Relaxed structures: Mg3Au on amorphous HfO2

The learned potential PET-MAD made the oxide and the electrode by melting and quenching. DFT then relaxed the atoms toward forces of 0.1 eV/Å.

A periodic stack of oxide and electrode (Au14Hf42Mg42O84), relaxed in r2SCAN:
182
Lattice="10.5 0 0 0 10.5 0 0 0 26.6908" pbc="T T T"
O 9.549 0.099 0.049
O 5.965 4.903 0.038
O 3.824 3.542 0.096
Hf 2.73 1.755 0.214
O 4.293 8.497 0.253
O 1.258 8.466 0.444
Hf 6.054 2.81 0.6
O 8.051 3.393 0.584
Hf 5.546 6.894 0.838
Hf 5.141 10.172 0.874
O 9.698 5.352 1.131
O 3.631 6.22 1.07
O 6.777 8.871 1.077
O 4.485 1.631 1.531
Hf 10.09 3.411 1.486
Hf 0.542 6.837 1.525
O 1.76 3.072 1.58
O 9.453 8.096 1.556
O 2.03 0.373 1.712
Hf 10.448 9.931 1.728
O 7.368 6.054 1.844
Hf 3.283 4.522 2.056
O 5.244 4.044 2.223
O 10.069 1.506 2.327
O 6.78 2.143 2.569
O 8.535 10.073 2.732
O 5.542 7.369 2.777
Hf 7.7 8.098 2.847
O 4.669 10.123 2.845
O 1.605 8.017 2.942
O 1.112 5.494 3.089
Hf 6.899 4.45 3.345
Hf 1.437 1.86 3.41
Hf 2.833 9.658 3.438
Hf 4.973 1.753 3.623
O 8.74 3.579 3.569
Hf 8.327 1.292 3.702
O 3.179 3.098 3.733
O 0.737 10.244 3.847
O 3.742 5.68 3.876
O 9.135 7.853 4.364
O 6.627 8.841 4.412
Hf 2.045 6.764 4.507
Hf 0.075 4.208 4.594
O 7.008 6.005 4.597
O 3.195 0.756 4.658
O 6.477 0.955 4.746
O 5.593 3.531 4.714
Hf 5.237 7.225 4.785
O 3.46 8.272 4.794
O 0.491 2.395 5.087
O 8.804 0.331 5.407
Hf 3.801 4.209 5.521
O 1.769 4.993 5.646
Hf 10.357 9.401 5.576
O 9.504 5.321 5.926
O 0.81 7.554 5.871
Hf 8.275 6.901 6.003
Hf 6.925 9.913 6.08
O 4.509 5.902 6.293
O 6.335 7.756 6.511
O 1.387 10.079 6.697
O 3.43 2.667 6.771
O 8.737 8.776 6.817
Hf 3.175 0.648 6.875
O 5.039 10.365 6.875
Mg 0.596 5.964 7.167
Mg 5.448 6.609 7.913
Mg 1.381 9.122 8.645
Mg 3.181 3.185 8.747
Mg 8.477 8.65 8.896
Mg 5.371 10.001 8.876
Mg 8.143 5.719 9.279
Mg 0.204 3.918 9.512
Au 2.878 0.622 9.629
Au 0.114 6.837 9.624
Mg 2.613 5.871 10.216
Au 6.149 7.609 10.237
Mg 7.871 2.702 10.255
Mg 5.441 4.823 10.425
Mg 0.025 0.779 10.704
Mg 4.842 1.964 10.985
Mg 4.25 9.206 11.435
Mg 7.181 0.174 11.731
Mg 0.914 8.172 11.827
Mg 1.981 2.709 11.914
Mg 9.778 4.926 12.067
Mg 7.994 7.618 12.268
Au 2.149 10.493 12.31
Au 8.961 2.14 12.628
Mg 5.135 6.61 12.64
Au 4.212 3.976 12.84
Mg 2.083 5.591 13.256
Mg 6.791 3.583 13.385
Au 5.98 9.111 13.629
Mg 4.386 1.104 13.665
Mg 0.173 0.532 13.87
Mg 3.18 8.379 14.319
Mg 7.653 0.553 14.715
Mg 9.693 3.54 14.912
Mg 9.763 6.781 14.898
Mg 2.44 3.148 15.068
Mg 4.668 5.353 15.223
Au 2.384 0.36 15.383
Mg 6.921 7.644 15.71
Au 7.481 4.962 15.751
Au 1.754 6.213 15.771
Mg 4.959 10.059 16.095
Mg 5.798 2.594 16.359
Mg 1.493 8.675 16.835
Mg 10.4 0.817 16.855
Au 9.203 8.772 16.985
Au 4.239 7.457 17.066
Au 7.299 0.507 17.408
Au 0.664 3.488 17.402
Mg 2.816 1.627 17.63
Mg 8.467 3.051 17.631
Mg 10.038 6.029 17.756
Mg 2.869 4.958 17.851
Mg 5.954 5.421 17.928
Mg 5.783 9.079 18.729
Mg 8.999 0.006 19.463
O 2.462 1.196 19.565
O 9.73 6.399 19.743
Hf 0.81 2.346 19.831
O 6.726 5.096 19.756
O 6.912 8.143 20.119
O 5.074 10.075 20.422
O 1.419 4.049 20.628
O 9.643 1.686 20.716
Hf 7.876 6.498 20.65
O 4.286 2.841 21.035
Hf 3.685 0.857 21.094
Hf 0.587 5.854 21.249
Hf 5.853 4.091 21.339
O 8.599 9.93 21.505
O 2.648 6.06 21.656
Hf 6.41 9.286 21.727
O 2.603 9.675 21.949
O 7.432 3.133 22.054
O 9.22 5.725 22.06
O 2.074 1.88 22.244
O 6.694 5.732 22.232
O 0.648 7.735 22.235
Hf 8.528 1.35 22.387
Hf 2.684 3.834 22.368
O 6.584 0.659 22.546
O 4.965 8.025 22.643
Hf 2.826 7.762 22.736
O 7.762 7.916 22.715
O 4.606 4.443 22.968
O 0.799 4.632 22.97
Hf 9.649 8.826 22.991
O 4.178 0.839 23.287
O 0.029 0.186 23.433
Hf 8.419 4.507 23.367
Hf 2.276 0.273 23.693
O 9.343 2.708 23.747
Hf 6.279 7.108 24.026
O 2.071 6.524 24.337
O 8.153 0.55 24.529
Hf 5.808 0.768 24.524
O 2.704 3.739 24.493
O 2.64 8.937 24.483
O 6.947 5.119 24.561
O 6.286 9.221 24.716
O 9.341 8.498 24.872
Hf 4.671 4.422 25.024
Hf 0.995 4.84 24.969
O 9.46 5.237 25.008
O 5.827 2.725 25.145
O 4.623 6.52 25.131
Hf 10.004 1.367 25.183
O 1.519 1.019 25.435
O 4.111 0.578 25.931
O 7.226 7.215 25.982
Hf 2.684 7.533 26.039
Hf 7.941 9.355 25.984
O 0.191 3.069 26.186
Hf 8.032 5.364 26.538
O 6.613 0.732 26.637
O 1.453 5.876 26.677

A periodic stack of oxide and electrode (Au14Hf42Mg42O84), relaxed in r2SCAN:
182
Lattice="10.5 0 0 0 10.5 0 0 0 26.051" pbc="T T T"
O 5.389 3.611 0.084
O 4.563 9.328 0.111
Hf 0.907 0.433 0.474
O 0.48 8.93 0.489
Hf 4.691 5.578 0.695
O 9.148 7.205 0.683
O 7.156 8.947 0.679
O 9.178 0.274 0.788
Hf 7.762 3.635 0.759
O 2.857 7.301 0.775
O 6.853 5.419 0.911
Hf 3.702 2.741 1.107
O 5.399 1.254 1.221
Hf 0.731 7.111 1.28
O 1.717 3.39 1.706
Hf 7.358 7.237 1.711
O 9.547 3.199 1.844
O 2.349 9.992 1.817
O 5.301 7.205 1.908
Hf 3.937 8.757 2.01
O 4.193 4.48 2.269
O 0.548 0.982 2.441
Hf 9.034 1.209 2.589
O 7.322 2.647 2.612
O 10.424 5.691 2.556
O 3.845 2.125 3.064
O 7.445 0.121 3.198
O 0.453 8.064 3.176
Hf 5.748 1.335 3.264
Hf 0.46 3.819 3.342
O 8.239 7.995 3.317
O 4.78 10.01 3.308
Hf 1.208 9.873 3.545
O 7.271 5.553 3.68
O 2.992 8.304 3.879
O 2.078 5.184 3.994
Hf 3.647 3.881 4.183
O 9.443 2.37 4.328
Hf 9.72 6.75 4.294
O 9.764 10.325 4.371
O 1.781 2.799 4.636
O 5.799 2.98 4.623
Hf 7.83 3.731 4.606
O 9.639 4.777 4.78
Hf 7.576 9.324 4.793
O 4.455 5.688 4.973
O 2.271 0.033 5.105
O 5.861 8.31 5.127
Hf 6.367 6.333 5.239
Hf 2.628 6.751 5.197
O 5.999 0.4 5.318
Hf 4.214 9.621 5.328
O 0.665 6.944 5.707
O 8.258 7.422 5.74
Hf 9.336 1.097 5.992
O 3.842 3.119 6.178
O 7.103 4.824 6.237
Hf 2.293 1.759 6.264
O 7.784 2.369 6.34
O 3.528 8.126 6.452
Hf 5.584 2.053 6.566
O 8.355 9.96 6.576
O 4.014 0.599 6.887
O 0.413 1.531 7.021
Mg 0.591 5.764 7.384
Mg 8.62 8.22 7.588
Mg 7.722 3.938 7.919
Mg 3.452 4.295 7.875
Mg 3.538 7.378 8.248
Mg 0.621 2.864 8.6
Mg 3.979 0.395 8.982
Au 5.495 2.91 9.155
Au 9.647 4.96 9.514
Mg 10.393 7.745 10.002
Mg 1.743 5.494 10.192
Au 2.775 8.721 10.313
Mg 3.073 2.772 10.558
Mg 5.614 8.868 10.708
Mg 7.248 4.65 10.786
Mg 0.853 0.084 10.941
Mg 6.591 1.401 11.057
Mg 4.287 6.261 11.185
Mg 9.928 2.739 11.338
Au 5.068 3.797 12.056
Mg 3.561 0.029 12.237
Mg 10.021 5.581 12.184
Au 1.759 1.987 12.72
Mg 1.891 7.69 12.662
Au 8.839 0.674 12.85
Mg 2.46 4.595 13.08
Au 4.616 8.23 13.191
Mg 9.242 8.379 13.408
Mg 7.337 3.015 13.578
Mg 5.69 5.763 13.823
Mg 6.341 10.265 13.79
Mg 4.314 2.396 14.216
Au 8.374 5.423 14.245
Mg 0.759 10.372 14.222
Mg 10.305 3.097 14.425
Mg 0.307 6.326 14.902
Mg 3.759 9.951 15.34
Mg 8.613 0.084 15.525
Au 2.105 1.755 15.589
Au 6.399 1.906 15.805
Mg 7.357 7.379 15.751
Au 4.587 7.409 15.904
Au 10.393 8.609 16.355
Mg 7.701 4.158 16.55
Mg 1.632 4.152 16.67
Au 6.254 9.85 16.792
Mg 2.232 7.375 17.066
Mg 4.714 5.16 17.312
Mg 0.513 0.618 17.373
Mg 4.175 1.656 17.425
Mg 9.906 6.213 17.868
Mg 7.794 1.422 18.136
Mg 8.339 8.722 18.094
Au 7.226 6.191 18.36
Mg 5.274 8.078 18.489
Mg 10.063 3.398 18.899
O 1.141 0.165 19.207
O 3.822 4.951 19.224
O 2.145 7.337 19.16
O 3.976 1.568 19.445
Hf 1.969 5.409 19.679
Hf 0.737 8.673 19.696
O 9.085 9.055 19.873
O 7.458 1.147 20.073
O 1.29 3.064 20.132
Hf 5.359 5.577 20.341
O 4.68 7.693 20.418
Hf 2.228 1.254 20.47
O 6.037 3.617 20.627
O 9.322 3.959 20.647
Hf 5.603 1.604 20.765
Hf 8.897 6.808 20.913
O 5.896 10.07 21.217
O 2.121 9.517 21.253
Hf 7.999 9.947 21.25
O 7.125 5.783 21.498
O 0.102 7.9 21.507
O 1.906 5.095 21.692
Hf 4.2 9.141 21.664
O 3.872 0.871 21.885
Hf 7.745 3.821 21.893
Hf 0.436 3.637 22.027
O 7.658 8.091 22.011
O 4.591 5.71 22.291
O 1.481 1.775 22.404
O 9.554 10.478 22.399
O 6.693 2.086 22.559
O 9.481 5.508 22.604
O 9.262 2.8 22.961
Hf 0.676 9.16 23.011
Hf 6.279 6.713 23.221
O 4.955 8.394 23.341
O 3.932 3.239 23.512
Hf 2.983 5.216 23.547
Hf 3.025 1.382 23.748
O 6.836 4.579 23.675
O 2.257 7.125 23.684
O 1.255 4.043 23.913
O 2.581 9.795 23.927
Hf 9.119 1.295 24.234
Hf 5.801 2.93 24.209
O 10.057 7.955 24.157
O 4.976 1.004 24.469
Hf 9.369 6.062 24.531
O 7.76 10.223 24.513
O 7.631 7.058 24.624
O 0.047 10.366 24.634
O 4.671 6.369 24.818
Hf 3.507 8.137 24.84
O 7.441 2.123 25.413
O 0.006 2.104 25.527
O 9.165 4.354 25.593
O 0.632 5.909 25.734
Hf 9.017 8.994 25.653
Hf 6.155 0.073 25.825
O 2.563 1.59 25.8
O 3.01 4.491 25.82
Hf 0.849 3.892 25.943

A periodic stack of oxide and electrode (Au14Hf42Mg42O84), relaxed in r2SCAN:
182
Lattice="10.5 0 0 0 10.5 0 0 0 26.3485" pbc="T T T"
Hf 8.169 9.155 0.053
Hf 5.079 2.067 0.178
Hf 7.725 4.769 0.327
Hf 5.123 6.958 0.389
O 1.39 0.454 0.723
O 6.406 8.666 0.949
O 3.867 0.629 1.027
O 0.944 5.335 0.994
O 9.297 7.705 1.014
O 4.362 3.621 1.214
O 1.385 8.129 1.186
O 6.391 0.992 1.331
O 3.877 8.616 1.4
O 6.506 5.868 1.579
O 3.503 6.074 1.646
O 9.944 2.224 1.707
O 1.987 3.104 1.731
O 9.037 5.125 1.802
O 8.938 10.066 1.807
O 7.366 3.349 2.151
Hf 5.303 9.948 2.262
Hf 8.114 1.444 2.415
Hf 0.133 4.058 2.383
Hf 2.291 1.176 2.655
Hf 10.064 8.488 2.704
Hf 2.825 7.585 2.821
Hf 3.72 4.378 2.972
O 1.126 9.973 3.202
Hf 7.536 5.181 3.339
O 3.818 0.214 3.584
O 8.59 7.048 3.563
O 0.994 7.247 3.722
O 4.607 8.395 3.7
O 6.771 10.436 3.667
O 1.516 4.464 3.826
O 5.466 4.869 3.918
O 3.509 2.706 3.972
O 8.898 1.416 4.234
O 9.151 4.14 4.223
O 3.301 6.231 4.293
O 1.233 1.69 4.471
O 9.513 9.201 4.648
Hf 0.619 10.407 5.18
Hf 1.375 5.819 5.28
Hf 4.215 9.528 5.333
Hf 7.678 0.127 5.445
Hf 8.678 7.395 5.53
O 7.127 6.021 5.572
Hf 2.424 2.926 5.687
Hf 4.885 5.811 5.679
Hf 9.259 2.825 5.81
O 2.302 9.617 5.865
O 7.266 2.065 6.036
O 0.582 3.871 6.231
O 2.997 4.855 6.24
O 10.358 6.681 6.222
O 4.748 7.762 6.289
O 5.678 10.492 6.37
O 9.703 0.758 6.477
O 7.709 8.856 6.458
O 3.758 1.942 6.78
O 5.501 4.249 6.892
Hf 5.705 2.296 7.324
Mg 7.157 5.226 7.528
Mg 6.09 8.633 7.547
Mg 0.464 3.958 8.279
Mg 2.801 1.152 8.401
Mg 9.998 0.995 8.496
Au 8.458 3.294 8.668
Mg 3.388 3.957 9.394
Au 6.392 6.989 9.583
Mg 8.975 5.849 9.852
Mg 7.349 1.294 10.081
Au 4.786 1.825 10.137
Mg 8.3 8.87 10.221
Mg 6.311 4.254 10.26
Au 1.125 2.111 10.382
Mg 5.286 9.546 10.444
Au 1.393 5.172 10.566
Mg 3.831 6.7 10.599
Mg 0.634 7.751 11.049
Mg 2.483 10.463 11.304
Mg 9.269 3.295 11.39
Mg 9.991 0.44 11.969
Mg 7.065 6.84 12.146
Mg 3.049 2.862 12.251
Au 9.861 5.703 12.517
Au 4.564 0.43 12.843
Mg 6.097 2.592 12.77
Mg 7.162 10.225 12.826
Au 9.098 8.443 12.949
Mg 2.073 5.77 13.139
Mg 4.267 8.351 13.382
Mg 1.187 8.81 13.737
Mg 4.971 5.459 13.824
Au 8.458 2.025 13.903
Mg 0.321 3.427 13.949
Mg 7.918 4.728 14.13
Mg 2.817 0.674 14.885
Mg 6.99 7.811 14.979
Mg 9.281 10.16 15.047
Mg 9.955 6.728 15.154
Mg 3.013 3.763 15.546
Mg 5.842 0.131 15.552
Mg 2.427 6.942 15.868
Mg 6.176 3.147 16.064
Au 0.849 9.091 16.445
Mg 9.302 3.739 16.709
Au 8.163 1.365 16.815
Au 7.738 5.934 16.825
Mg 5.055 6.061 16.893
Au 3.867 1.701 17.211
Mg 0.886 1.178 17.273
Au 6.038 8.507 17.572
Mg 3.332 9.322 17.71
Mg 9.004 8.258 17.77
Mg 5.909 0.519 18.561
Mg 5.024 3.723 18.889
O 1.156 1.075 19.24
Mg 8.718 1.591 19.374
O 9.882 8.143 19.558
Hf 6.44 6.698 19.676
O 2.66 9.012 19.687
Hf 0.75 9.639 19.934
Hf 2.89 1.765 20.013
O 3.162 3.788 19.961
O 7.04 0.852 20.222
O 4.399 0.386 20.294
O 8.185 5.898 20.446
O 4.472 6.75 20.508
O 6.286 3.675 20.552
O 9.53 0.161 20.713
O 6.421 8.436 20.732
O 9.2 2.891 20.773
Hf 4.393 8.915 20.751
Hf 3.098 5.389 21.097
O 1.259 5.997 21.058
Hf 9.999 6.931 21.198
Hf 5.633 1.837 21.411
Hf 7.77 9.833 21.566
Hf 7.877 4.251 21.675
O 1.53 0.629 21.78
O 0.703 8.564 21.815
Hf 10.092 1.673 22.136
O 3.695 2.108 22.07
O 8.569 8.083 22.274
O 5.919 10.405 22.36
O 3.603 8.956 22.613
O 0.979 3.185 22.789
O 3.877 4.902 22.817
O 9.485 5.649 22.804
O 8.422 0.701 22.971
O 6.78 5.528 22.958
O 6.351 2.878 23.053
O 8.895 3.153 23.229
Hf 1.71 9.558 23.21
Hf 2.466 2.091 23.695
Hf 8.014 6.974 23.947
O 0.618 0.835 24.125
Hf 5.317 4.627 24.128
Hf 5.144 9.7 24.11
Hf 10.347 4.323 24.238
O 3.138 0.2 24.509
Hf 7.688 1.959 24.473
O 6.877 8.681 24.477
O 1.315 5.611 24.903
O 5.902 0.859 24.991
O 3.838 2.989 24.97
O 9.349 8.174 24.985
O 1.452 8.541 24.961
O 1.271 3.033 25.384
O 9.131 5.678 25.364
O 6.576 6.128 25.401
O 4.28 8.407 25.396
O 9.146 3.12 25.634
O 6.51 3.395 25.631
O 4.127 5.543 25.568
O 8.698 0.569 25.731
Hf 0.301 7.071 26.036
Hf 10.494 1.518 26.119
Hf 2.533 4.449 26.336
Hf 2.66 9.479 26.345
